Relaxed structures: Fm-3m BaTe(100) on Fm-3m SrTe(100)

1 cell of BaTe(100) on 1 of SrTe(100), with [01-1] along [011]; the film is strained by −4.9% and −4.9% in the plane and +0.8% along its normal. The learned potential PET-MAD placed the film on the substrate, for up to three pairs of terminations. DFT then relaxed up to 6 Å on each side of the interface, with the rest of the substrate held and the rest of the film rigid, and the same atoms of each slab alone.

The interface (6 Ba, 6 Sr and 12 Te atoms), relaxed in r2SCAN+rVV10:
24
Lattice="4.723 0 0 0 4.723 0 0 0 51.2" pbc="T T F"
Te 0.004 0.004 6.702
Sr 2.368 2.364 6.828
Sr 0.007 0.004 10.044
Te 2.365 2.365 10.086
Te 0 0 13.394
Sr 2.361 2.361 13.394
Sr 0 0 16.733
Te 2.361 2.361 16.733
Sr 2.35 2.352 20.048
Te 4.712 4.713 20.066
Te 2.343 2.345 23.367
Sr 4.705 4.706 23.388
Ba 2.335 2.337 26.82
Te 4.697 4.699 26.796
Ba 4.689 4.692 30.344
Te 2.328 2.331 30.367
Ba 2.323 2.327 33.899
Te 4.684 4.689 33.899
Te 2.323 2.327 37.438
Ba 4.684 4.689 37.438
Ba 2.327 2.333 40.993
Te 4.691 4.697 40.971
Ba 4.691 4.694 44.432
Te 2.329 2.334 44.525

The strained slab of Fm-3m BaTe(100) alone (6 Ba and 6 Te atoms), relaxed in r2SCAN+rVV10:
12
Lattice="4.723 0 0 0 4.723 0 0 0 30.72" pbc="T T F"
Te 4.685 4.693 6.505
Ba 2.324 2.329 6.595
Ba 4.681 4.69 10.031
Te 2.32 2.33 10.058
Ba 2.315 2.321 13.589
Te 4.677 4.683 13.589
Te 2.315 2.321 17.128
Ba 4.677 4.683 17.128
Ba 2.319 2.327 20.684
Te 4.683 4.691 20.662
Ba 4.683 4.689 24.123
Te 2.322 2.328 24.215
